Relaxed structures from a DFT study of these cases:
- the reaction O-H* + HfCp(NMe2)3 → O-Hf(C5H5)(NMe2)2* + HNMe2 (HfCp(NMe2)3 = (cyclopentadienyl)tris(dimethylamido)hafnium) at a full inhibitor layer of trimethoxy(propyl)silane (bound by Si(nPr)(OMe)3 + H* → SiC5H13O2* + CH4O; 2.8 per nm²), less one molecule per cell, on amorphous SiO2 with 4.1 OH per nm²
- (cyclopentadienyl)tris(dimethylamido)hafnium adsorbed on a full inhibitor layer of trimethoxy(propyl)silane (bound by Si(nPr)(OMe)3 + H* → SiC5H13O2* + CH4O; 2.8 per nm²), less one molecule per cell, on amorphous SiO2 with 4.1 OH per nm²
- the reaction O-[C5H13O2Si]* + HfCp(NMe2)3 → O-Hf(C5H5)(NMe2)2* + [C5H13O2Si]NMe2 (HfCp(NMe2)3 = (cyclopentadienyl)tris(dimethylamido)hafnium) at a full inhibitor layer of trimethoxy(propyl)silane (bound by Si(nPr)(OMe)3 + H* → SiC5H13O2* + CH4O; 2.8 per nm²), less one molecule per cell, on amorphous SiO2 with 4.1 OH per nm²
- the reaction O-[C5H13O2Si]* + HfCp(NMe2)3 → O-Hf(C5H5)(NMe2)2* + [C5H13O2Si]NMe2 (HfCp(NMe2)3 = (cyclopentadienyl)tris(dimethylamido)hafnium) at a full inhibitor layer of trimethoxy(propyl)silane (bound by Si(nPr)(OMe)3 + H* → SiC5H13O2* + CH4O; 2.8 per nm²) on amorphous SiO2 with 4.1 OH per nm²
- (cyclopentadienyl)tris(dimethylamido)hafnium adsorbed on a full inhibitor layer of trimethoxy(propyl)silane (bound by Si(nPr)(OMe)3 + H* → SiC5H13O2* + CH4O; 2.8 per nm²) on amorphous SiO2 with 4.1 OH per nm²
- the reaction O-H* + HfCp(NMe2)3 → O-Hf(C5H5)(NMe2)2* + HNMe2 (HfCp(NMe2)3 = (cyclopentadienyl)tris(dimethylamido)hafnium) at a full inhibitor layer of trimethoxy(propyl)silane (bound by Si(nPr)(OMe)3 + H* → SiC5H13O2* + CH4O; 2.8 per nm²) on amorphous SiO2 with 4.1 OH per nm²

They can include metastable forms and reference structures, such as a clean host or a free molecule. Learned potentials proposed many of the starting structures, and made any amorphous part.

A slab (C26H71HfN3O66Si32), relaxed in r2SCAN+rVV10 with the first 34 atoms held:
199
Lattice="12.0481 0 0 -0.1842 12.0409 0 0 0 32.5" pbc="T T F"
H 6.495 8.504 6
H 1.397 2.37 6.221
H 5.891 4.253 6.189
H 11.44 11.547 6.236
O 0.269 11.591 6.618
O 0.771 2.226 6.933
O 8.161 3.645 7.092
H 10.633 4.226 7.212
Si 6.606 3.958 7.436
Si 6.571 8.685 7.449
Si 0.771 0.764 7.654
O 7.192 10.182 7.744
H 2.94 4.14 7.884
Si 9.444 3.98 8.027
O 5.941 2.668 8.148
O 7.549 7.546 8.092
O 5.076 8.57 8.086
O 2.237 0.405 8.21
O 6.488 5.182 8.481
O 9.145 0.083 8.704
O 11.695 0.874 8.784
O 9.067 5.368 8.81
O 3.884 10.753 8.875
O 9.703 2.679 8.951
Si 7.654 6.183 8.968
Si 7.948 10.878 9.001
Si 3.326 0.06 9.347
Si 10.2 1.178 9.301
Si 4.285 9.267 9.312
O 8.806 9.659 9.647
O 2.968 8.441 9.835
O 6.863 11.426 10.101
O 5.329 9.28 10.562
O 2.308 11.819 10.685
Si 3.012 4.297 9.327
O 3.036 5.892 9.465
O 4.472 1.158 9.659
Si 5.361 2.511 9.663
O 4.371 3.733 9.993
O 1.783 3.611 10.136
O 7.312 6.46 10.519
Si 2.858 7.023 10.571
O 6.531 2.617 10.787
O 10.35 1.103 10.904
Si 9.186 9.473 11.217
O 1.404 6.799 11.257
O 10.656 10.049 11.474
O 11.722 3.286 11.57
O 4.126 7.042 11.597
Si 1.289 3.332 11.656
O 9.022 7.957 11.734
Si 7.106 11.478 11.718
O 9.031 3.163 11.769
Si 10.447 2.361 11.935
Si 4.987 8.397 11.921
O 7.953 0.855 12.044
Si 7.597 2.427 11.993
Si 7.685 7.064 11.964
Si 1.984 0.316 12.112
O 8.153 10.333 12.103
O 1.966 1.948 12.204
O 0.296 11.861 12.324
O 6.416 7.937 12.521
O 1.709 4.595 12.619
Si 1.171 6.134 12.719
Si 11.405 10.642 12.773
O 5.89 11.308 12.783
O 4.015 9.267 12.881
O 8.009 5.907 13.026
O 2.724 11.632 13.228
O 11.707 6.14 13.311
O 0.259 9.387 13.253
O 10.741 1.817 13.42
O 7.05 2.767 13.479
O 1.924 7.212 13.698
Si 3.339 10.306 13.923
O 10.383 11.255 13.883
Si 1.118 8.514 14.301
Si 5.915 11.313 14.43
Si 10.279 0.707 14.5
O 9.333 4.157 14.492
Si 8.601 5.608 14.5
O 8.729 1.017 14.817
H 4.573 4.099 14.775
O 2.251 9.522 14.849
Si 7.369 1.916 14.852
Si 11.304 6.518 14.861
O 9.711 6.741 14.896
H 4.252 7.221 14.932
O 4.468 10.799 14.947
O 6.227 0.769 14.985
O 6.982 10.265 15.048
H 2.099 3.819 15.114
H 10.106 4.053 15.059
O 0.046 7.868 15.329
H 2.308 1.4 15.395
H 2.621 5.448 15.443
O 7.41 5.557 15.596
H 6.877 6.375 15.727
H 9.75 9.448 15.686
C 4.145 3.972 15.773
C 2.69 4.418 15.813
O 11.735 5.289 15.821
O 11.118 0.898 15.859
C 4.581 7.554 15.917
O 5.977 7.848 15.866
H 4.249 2.922 16.05
H 7.176 3.816 16.012
H 2.152 11.76 15.977
O 7.271 2.856 16.148
H 3.998 8.427 16.209
C 2.391 0.765 16.282
Si 6.75 9.232 16.313
H 4.752 4.545 16.478
H 4.417 6.753 16.641
C 9.419 9.306 16.714
H 3.361 0.941 16.75
O 8.177 8.613 16.758
O -0.099 10.793 16.88
Si 11.949 0.361 17.157
O 1.369 1.07 17.222
C 2.067 4.329 17.215
H 10.158 8.707 17.245
H 9.342 10.283 17.198
H 9.548 3.508 17.331
Si 0.36 5.029 17.304
H 8.741 0.344 17.36
H 2.04 3.287 17.55
H 0.556 8.951 17.478
H 5.939 11.195 17.527
H 4.79 9.897 17.64
C 5.864 10.114 17.695
H 9.718 5.207 17.839
C 0.606 9.985 17.817
H 2.705 4.866 17.929
H 1.656 10.292 17.89
O 0.319 6.512 18.009
O 11.419 3.992 18.079
C 10.003 4.174 18.068
H 6.837 6.597 18.073
H 7.198 3.949 18.303
C 8.677 0.651 18.407
H 8.632 1.741 18.408
C 6.225 5.926 18.658
H 7.73 0.285 18.807
C 11.201 0.753 18.807
C 6.427 4.528 18.788
H 0.153 10.049 18.813
H 11.167 1.844 18.876
H 9.612 3.934 19.058
H 1.975 7.149 19.077
C 6.39 9.778 19.095
C 9.857 0.149 19.229
C 0.963 6.768 19.248
H 9.985 7.014 19.17
H 7.448 10.047 19.163
H 9.721 11.096 19.182
H 6.355 8.697 19.262
C 5.091 6.272 19.43
H 8.369 7.691 19.398
H 11.978 0.454 19.523
C 5.419 4.015 19.633
H 4.687 7.266 19.559
H 0.384 7.517 19.791
H 5.306 2.983 19.93
H 1.029 5.87 19.873
C 9.228 7.274 19.926
C 4.598 5.091 20.038
H 5.633 11.564 20.067
H 4.558 10.174 20.187
C 5.608 10.479 20.198
H 9.68 0.392 20.282
H 9.658 8.079 20.546
H 7.989 2.783 20.609
H 10.773 5.231 20.615
H 3.748 5.018 20.7
N 8.859 6.129 20.736
Hf 6.927 5.51 21.045
H 6.014 10.246 21.185
C 10.038 5.568 21.363
C 7.761 2.666 21.674
H 7.037 1.841 21.767
H 9.776 4.719 21.994
H 10.55 6.315 21.993
H 4.12 6.905 21.977
H 8.689 2.341 22.168
N 7.264 3.9 22.244
N 6.192 6.902 22.352
H 4.779 8.469 22.484
C 4.855 7.38 22.625
H 8.159 7.246 23.029
H 7.1 8.667 23.099
C 7.138 7.574 23.23
C 6.983 3.753 23.655
H 4.564 7.174 23.666
H 6.229 2.974 23.842
H 6.611 4.691 24.069
H 7.886 3.465 24.215
H 6.914 7.37 24.288

A slab (C26H71HfN3O66Si32), relaxed in r2SCAN+rVV10 with the first 34 atoms held:
199
Lattice="12.0481 0 0 -0.1842 12.0409 0 0 0 32.5" pbc="T T F"
H 6.495 8.504 6
H 1.397 2.37 6.221
H 5.891 4.253 6.189
H 11.44 11.547 6.236
O 0.269 11.591 6.618
O 0.771 2.226 6.933
O 8.161 3.645 7.092
H 10.633 4.226 7.212
Si 6.606 3.958 7.436
Si 6.571 8.685 7.449
Si 0.771 0.764 7.654
O 7.192 10.182 7.744
H 2.94 4.14 7.884
Si 9.444 3.98 8.027
O 5.941 2.668 8.148
O 7.549 7.546 8.092
O 5.076 8.57 8.086
O 2.237 0.405 8.21
O 6.488 5.182 8.481
O 9.145 0.083 8.704
O 11.695 0.874 8.784
O 9.067 5.368 8.81
O 3.884 10.753 8.875
O 9.703 2.679 8.951
Si 7.654 6.183 8.968
Si 7.948 10.878 9.001
Si 3.326 0.06 9.347
Si 10.2 1.178 9.301
Si 4.285 9.267 9.312
O 8.806 9.659 9.647
O 2.968 8.441 9.835
O 6.863 11.426 10.101
O 5.329 9.28 10.562
O 2.308 11.819 10.685
Si 3.013 4.294 9.329
O 3.021 5.89 9.465
O 4.47 1.161 9.66
Si 5.363 2.511 9.663
O 4.377 3.738 9.992
O 1.791 3.598 10.141
O 7.303 6.465 10.514
Si 2.853 7.022 10.572
O 6.535 2.611 10.785
O 10.357 1.107 10.905
Si 9.186 9.472 11.219
O 1.403 6.794 11.269
O 10.655 10.046 11.491
O 11.731 3.288 11.576
O 4.13 7.035 11.588
Si 1.299 3.326 11.663
O 9.022 7.953 11.73
Si 7.108 11.481 11.719
O 9.035 3.166 11.765
Si 10.452 2.366 11.936
Si 4.989 8.39 11.916
Si 7.602 2.429 11.993
Si 7.679 7.066 11.957
Si 1.989 0.306 12.116
O 7.96 0.856 12.053
O 8.15 10.331 12.101
O 1.968 1.938 12.213
O 0.304 11.847 12.348
O 6.418 7.943 12.521
O 1.73 4.588 12.623
Si 1.185 6.126 12.734
Si 11.392 10.643 12.796
O 5.893 11.314 12.785
O 4.023 9.251 12.884
O 7.98 5.899 13.012
O 2.743 11.613 13.21
O 0.218 9.381 13.312
O 10.738 1.833 13.427
O 11.731 6.103 13.353
O 7.051 2.781 13.475
O 1.933 7.217 13.701
Si 3.353 10.293 13.921
O 10.359 11.283 13.883
Si 1.121 8.507 14.323
Si 5.923 11.33 14.433
Si 10.274 0.732 14.516
O 9.304 4.195 14.504
Si 8.58 5.651 14.491
H 4.147 3.672 14.799
O 9.69 6.806 14.822
O 2.264 9.514 14.85
O 8.737 1.077 14.87
Si 7.356 1.95 14.861
Si 11.275 6.522 14.875
O 4.48 10.798 14.941
O 6.224 0.791 14.98
H 2.357 1.527 15.091
H 10.053 4.1 15.105
O 7.011 10.31 15.053
H 4.282 7.403 15.187
H 2.275 5.285 15.268
O 0.074 7.832 15.366
H 1.786 3.622 15.482
H 9.921 9.485 15.546
O 7.414 5.625 15.613
H 2.115 11.888 15.674
C 3.883 3.981 15.815
H 6.931 6.463 15.814
O 11.132 0.898 15.868
C 2.424 4.406 15.902
O 11.561 5.307 15.903
C 2.452 0.885 15.971
H 7.185 3.866 16.021
O 6.086 7.922 16.047
O 7.197 2.9 16.148
H 4.555 4.796 16.094
C 4.674 7.726 16.154
H 3.46 0.985 16.376
Si 6.894 9.325 16.373
H 4.092 3.145 16.484
H 4.165 8.641 16.457
C 9.544 9.54 16.566
O 8.37 8.748 16.705
H 9.355 10.59 16.814
O 0.158 10.876 16.791
H 4.481 6.948 16.896
O 1.502 1.254 16.968
Si 0.09 0.435 17.068
H 9.847 2.85 17.074
H 10.303 9.155 17.244
C 1.953 4.733 17.327
Si 0.145 5.113 17.424
H 0.817 9.048 17.445
H 5.148 10.683 17.388
H 9.406 4.523 17.498
H 2.011 10.363 17.602
H 2.509 5.59 17.726
C 0.95 10.102 17.691
C 9.951 3.632 17.83
C 6.093 10.265 17.753
H 5.721 2.218 17.87
H 2.17 3.893 17.997
H 9.953 6.973 18.041
H 6.718 11.146 17.959
O 11.329 3.897 18.078
H 6.544 5.027 18.087
O -0.067 6.491 18.275
H 9.378 0.503 18.532
H 4.824 4.788 18.454
H 3.17 1.642 18.588
H 0.638 10.256 18.73
C 11.514 0.754 18.777
C 5.399 1.686 18.754
H 9.49 3.281 18.756
C 5.76 5.204 18.841
C 10.719 6.867 18.819
H 11.512 1.837 18.931
H 5.627 6.297 18.92
H 5.326 8.558 18.855
C 4.069 1.375 19.127
C 5.857 9.494 19.06
H 10.018 11.096 19.069
C 10.175 0.143 19.195
H 7.808 8.543 19.242
H 10.839 7.83 19.318
H 0.256 0.382 19.446
H 10.38 6.131 19.554
H 5.196 10.087 19.698
C 6.262 1.166 19.752
H 7.339 1.261 19.76
C 7.146 9.196 19.816
H 8.16 5.04 19.991
H 7.689 10.124 20.018
H 1.145 3.648 20.122
N 6.088 4.625 20.125
H 2.3 5.724 20.261
C 4.114 0.668 20.354
C 9.834 0.475 20.644
C 5.468 0.538 20.738
H 1.884 2.16 20.73
C 7.301 5.193 20.666
H 9.744 1.556 20.788
Hf 4.987 3.05 20.806
H 7.206 6.281 20.81
H 6.94 8.714 20.774
H 3.265 0.3 20.912
C 1.803 3.232 20.902
N 3.104 3.87 20.901
H 8.896 0.011 20.961
H 3.9 5.818 21.031
C 2.936 5.307 21.058
H 10.621 0.122 21.315
H 5.824 0.057 21.637
H 7.538 4.74 21.63
H 1.284 3.38 21.862
H 2.447 5.553 22.015
H 7.329 1.626 22.466
N 5.749 2.996 22.698
C 6.86 2.244 23.233
H 4.36 4.453 23.315
H 7.638 2.915 23.633
C 5.202 3.88 23.71
H 6.553 1.586 24.063
H 5.959 4.595 24.069
H 4.841 3.321 24.587

A slab (C15H48O66Si32), relaxed in r2SCAN+rVV10 with the first 34 atoms held:
161
Lattice="12.0481 0 0 -0.1842 12.0409 0 0 0 30" pbc="T T F"
H 6.495 8.504 6
H 1.397 2.37 6.221
H 5.891 4.253 6.189
H 11.44 11.547 6.235
O 0.269 11.591 6.618
O 0.771 2.226 6.933
O 8.161 3.645 7.092
H 10.633 4.226 7.212
Si 6.606 3.958 7.436
Si 6.571 8.685 7.449
Si 0.771 0.764 7.654
O 7.192 10.182 7.744
H 2.94 4.14 7.884
Si 9.444 3.98 8.027
O 5.941 2.668 8.148
O 7.549 7.546 8.092
O 5.076 8.57 8.086
O 2.237 0.405 8.21
O 6.488 5.182 8.481
O 9.145 0.083 8.704
O 11.695 0.874 8.784
O 9.067 5.368 8.81
O 3.884 10.753 8.875
O 9.703 2.679 8.951
Si 7.654 6.183 8.968
Si 7.948 10.878 9.001
Si 3.326 0.06 9.346
Si 10.2 1.178 9.301
Si 4.285 9.267 9.312
O 8.806 9.659 9.647
O 2.968 8.441 9.835
O 6.863 11.426 10.101
O 5.329 9.28 10.562
O 2.308 11.819 10.685
Si 3.018 4.297 9.327
O 3.041 5.893 9.462
O 4.471 1.159 9.659
Si 5.363 2.509 9.663
O 4.377 3.735 9.993
O 1.793 3.608 10.138
O 7.303 6.461 10.517
Si 2.857 7.021 10.568
O 6.531 2.606 10.79
O 10.352 1.109 10.904
Si 9.182 9.467 11.218
O 1.404 6.783 11.255
O 10.658 10.024 11.483
O 11.724 3.3 11.556
O 4.123 7.043 11.597
Si 1.292 3.33 11.655
O 9.011 7.952 11.737
Si 7.108 11.482 11.718
O 9.027 3.172 11.754
Si 10.447 2.378 11.922
Si 4.981 8.399 11.92
Si 7.599 2.429 11.997
Si 7.67 7.064 11.964
Si 1.976 0.308 12.112
O 7.959 0.857 12.059
O 8.152 10.332 12.101
O 1.951 1.939 12.205
O 0.292 11.84 12.319
O 6.409 7.943 12.526
O 1.727 4.584 12.625
Si 1.185 6.123 12.723
Si 11.389 10.637 12.783
O 5.885 11.314 12.774
O 4.014 9.27 12.882
O 7.976 5.907 13.03
O 2.708 11.626 13.234
O 11.728 6.101 13.331
O 0.211 9.384 13.324
O 10.739 1.848 13.411
O 7.057 2.781 13.482
O 1.93 7.219 13.686
Si 3.335 10.304 13.926
O 10.347 11.288 13.85
Si 1.117 8.5 14.323
Si 5.911 11.331 14.421
Si 10.286 0.736 14.49
O 9.293 4.166 14.494
Si 8.581 5.626 14.502
O 8.753 1.075 14.87
Si 7.369 1.945 14.866
Si 11.3 6.481 14.871
O 9.711 6.754 14.859
O 2.262 9.504 14.855
O 4.465 10.816 14.939
O 6.238 0.785 14.973
H 4.555 4.372 15.049
O 6.988 10.297 15.037
H 10.065 4.061 15.064
H 4.296 7.416 15.177
H 2.08 4.027 15.29
H 9.744 9.272 15.256
O 0.083 7.8 15.365
H 2.451 1.596 15.458
O 7.421 5.606 15.63
H 2.546 5.667 15.65
O 11.187 0.888 15.812
H 6.935 6.44 15.823
O 11.632 5.244 15.856
C 4.09 4.22 16.027
C 2.625 4.638 16.017
H 2.311 11.941 15.987
H 7.182 3.838 16.06
C 4.669 7.744 16.15
O 6.085 7.925 16.075
O 7.21 2.871 16.166
C 2.499 0.936 16.33
H 4.204 3.167 16.287
C 9.539 9.493 16.301
H 4.162 8.666 16.432
Si 6.881 9.339 16.371
H 9.431 10.574 16.414
O 8.366 8.81 16.735
H 4.664 4.79 16.762
O 0.155 10.827 16.754
H 3.432 1.121 16.864
H 4.449 6.974 16.891
H 10.373 9.159 16.91
Si 0.008 0.362 17.088
H 9.725 2.849 17.098
O 1.41 1.186 17.212
C 1.947 4.528 17.391
H 9.415 4.571 17.399
Si 0.164 5.012 17.397
H 0.756 8.989 17.438
H 5.063 10.566 17.454
H 1.972 10.276 17.609
C 0.904 10.043 17.678
H 2.011 3.498 17.756
C 9.887 3.669 17.8
H 10.081 7.005 17.757
C 6.074 10.268 17.757
H 9.129 0.513 17.93
H 6.62 11.211 17.895
O 11.281 3.84 18.038
H 2.475 5.155 18.118
O -0.005 6.415 18.219
C 10.769 6.918 18.606
H 9.516 11.037 18.593
C 11.157 0.595 18.686
H 9.396 3.419 18.742
H 0.576 10.213 18.708
C 9.715 0.079 18.75
H 11.19 1.666 18.909
H 5.589 8.501 18.914
H 10.911 7.912 19.032
C 6.018 9.496 19.081
H 10.314 6.274 19.364
H 7.037 9.326 19.443
H 11.752 0.123 19.478
H 4.165 10.346 19.813
H 8.019 0.011 20.112
C 9.04 0.396 20.079
C 5.2 10.221 20.142
H 8.997 1.474 20.249
H 5.602 11.218 20.335
H 9.409 11.994 20.911
H 5.188 9.674 21.087

A slab (C26H71HfN3O66Si32), relaxed in r2SCAN+rVV10 with the first 34 atoms held:
199
Lattice="12.0481 0 0 -0.1842 12.0409 0 0 0 32.5" pbc="T T F"
H 6.495 8.504 6
H 1.397 2.37 6.221
H 5.891 4.253 6.189
H 11.44 11.547 6.236
O 0.269 11.591 6.618
O 0.771 2.226 6.933
O 8.161 3.645 7.092
H 10.633 4.226 7.212
Si 6.606 3.958 7.436
Si 6.571 8.685 7.449
Si 0.771 0.764 7.654
O 7.192 10.182 7.744
H 2.94 4.14 7.884
Si 9.444 3.98 8.027
O 5.941 2.668 8.148
O 7.549 7.546 8.092
O 5.076 8.57 8.086
O 2.237 0.405 8.21
O 6.488 5.182 8.481
O 9.145 0.083 8.704
O 11.695 0.874 8.784
O 9.067 5.368 8.81
O 3.884 10.753 8.875
O 9.703 2.679 8.951
Si 7.654 6.183 8.968
Si 7.948 10.878 9.001
Si 3.326 0.06 9.347
Si 10.2 1.178 9.301
Si 4.285 9.267 9.312
O 8.806 9.659 9.647
O 2.968 8.441 9.835
O 6.863 11.426 10.101
O 5.329 9.28 10.562
O 2.308 11.819 10.685
Si 3.008 4.304 9.336
O 2.988 5.898 9.491
O 4.47 1.167 9.663
Si 5.362 2.518 9.661
O 4.379 3.748 9.99
O 1.796 3.606 10.161
O 7.336 6.462 10.527
Si 2.833 7.032 10.603
O 6.564 2.641 10.757
O 10.351 1.076 10.898
Si 9.206 9.506 11.219
O 1.402 6.781 11.348
O 10.676 10.081 11.483
O 11.774 3.229 11.625
O 4.128 7.04 11.598
Si 1.344 3.318 11.693
O 9.043 7.988 11.725
Si 7.113 11.503 11.707
O 9.089 3.173 11.792
Si 10.488 2.306 11.937
Si 4.991 8.397 11.917
O 7.961 0.884 12.039
Si 7.619 2.454 11.973
Si 7.706 7.1 11.965
Si 2.015 0.312 12.131
O 8.161 10.362 12.095
O 2.049 1.945 12.22
O 0.302 11.925 12.354
O 6.425 7.957 12.516
O 1.764 4.574 12.667
O 5.864 11.359 12.724
Si 1.215 6.11 12.831
Si 11.411 10.69 12.79
O 4.022 9.272 12.863
O 8.048 5.988 13.06
O 0.341 9.471 13.235
O 2.758 11.634 13.248
O 10.664 1.786 13.436
O 7.081 2.879 13.434
H 9.48 3.907 13.528
O 11.822 6.008 13.581
O 1.968 7.233 13.753
Si 3.397 10.309 13.934
O 10.325 11.268 13.864
Si 1.17 8.573 14.293
H 5.359 4.086 14.382
O 9.526 4.279 14.416
H 3.823 4.958 14.416
Si 5.928 11.444 14.367
Si 10.137 0.697 14.52
Si 8.698 5.676 14.517
O 8.607 1.139 14.835
O 6.053 0.933 14.852
Si 7.242 2.045 14.858
O 2.335 9.519 14.871
O 7.188 10.643 14.948
O 4.573 10.766 14.923
H 1.656 2.263 14.963
C 4.485 4.301 14.988
O 9.756 6.832 14.954
H 0.12 3.166 15.095
Si 11.347 6.592 15.054
H 3.959 3.367 15.189
O 0.053 8.017 15.308
H 5.885 7.644 15.368
C 1.056 2.923 15.603
O 7.558 5.504 15.637
H 7.386 4.521 15.732
H 1.604 3.849 15.77
O 10.928 0.838 15.891
H 5.624 5.61 15.998
H 3.113 0.369 16.129
O 6.985 3.042 16.067
H 3.442 6.477 16.063
N 4.893 4.948 16.252
O 11.771 5.699 16.336
O 0.976 11.754 16.347
C 6.054 8.026 16.38
Si 7.604 10.119 16.448
O 7.386 8.507 16.498
H 5.308 8.805 16.575
H 11.112 9.863 16.566
H 9.2 3.031 16.732
O 9.165 10.459 16.69
C 3.771 5.728 16.793
C 2.319 11.823 16.822
Si 0.116 0.84 16.925
O 0.804 2.321 16.872
H 9.957 8.547 16.894
H 2.724 10.815 16.883
H 2.935 5.07 17.021
H 5.921 7.227 17.109
C 10.205 9.589 17.102
H 3.167 2.788 17.216
H 1.937 7.591 17.164
H 5.091 0.941 17.292
H 5.518 11.024 17.312
H 4.072 6.223 17.715
C 6.54 10.979 17.702
H 2.569 0.251 17.806
C 9.249 2.778 17.786
H 0.606 8.491 17.812
H 6.891 12.018 17.759
H 9.3 1.68 17.866
Hf 6.205 3.746 17.935
Si 0.16 6.072 17.88
C 3.883 2.651 18.01
H 8.171 5.966 18.047
C 1.223 7.604 17.994
C 4.882 1.657 18.067
H 10.202 3.176 18.163
H 10.384 9.701 18.178
H 3.764 8.673 18.436
N 8.14 3.333 18.53
O 1.053 4.861 18.505
H 10.463 11.969 18.526
C 11.61 0.439 18.652
O 10.808 6.226 18.712
H 7.362 7.366 18.747
C 7.55 6.292 18.876
H 0.592 10.716 18.912
N 6.302 5.541 18.973
H 6.138 9.331 19.039
H 2.587 9.836 19.042
C 6.506 10.36 19.104
H 11.376 1.363 19.189
H 1.085 2.959 19.247
C 3.976 3.433 19.173
C 3.048 8.867 19.24
C 5.583 1.809 19.292
C 2.001 7.761 19.308
H 8.566 9.705 19.299
H 3.347 4.28 19.395
C 0.688 3.936 19.517
C 0.303 11.597 19.494
H 6.413 1.211 19.635
H 11.652 3.865 19.626
H 2.489 6.814 19.562
H 1.418 0.088 19.722
H 5.774 10.9 19.714
H 8.127 6.176 19.804
H 5.294 7.204 19.799
C 7.857 10.364 19.806
H 8.293 11.368 19.819
C 8.458 3.339 19.94
C 5.023 2.916 19.973
C 5.518 6.15 20.023
H 9.397 3.881 20.134
C 10.822 6.678 20.059
H 10.688 7.764 20.099
H 1.309 7.976 20.129
H 4.572 5.641 20.189
H 3.609 8.949 20.174
H 8.594 2.318 20.344
H 7.672 3.826 20.523
H 1.12 4.247 20.473
H 9.999 6.203 20.594
H 11.754 6.421 20.574
H 10.782 10.584 20.593
H 7.769 10.019 20.839
C 11.696 11.15 20.795
H 5.346 3.305 20.926
H 6.07 6.153 20.979
H 0.315 10.519 21.386
H 11.415 12.011 21.407
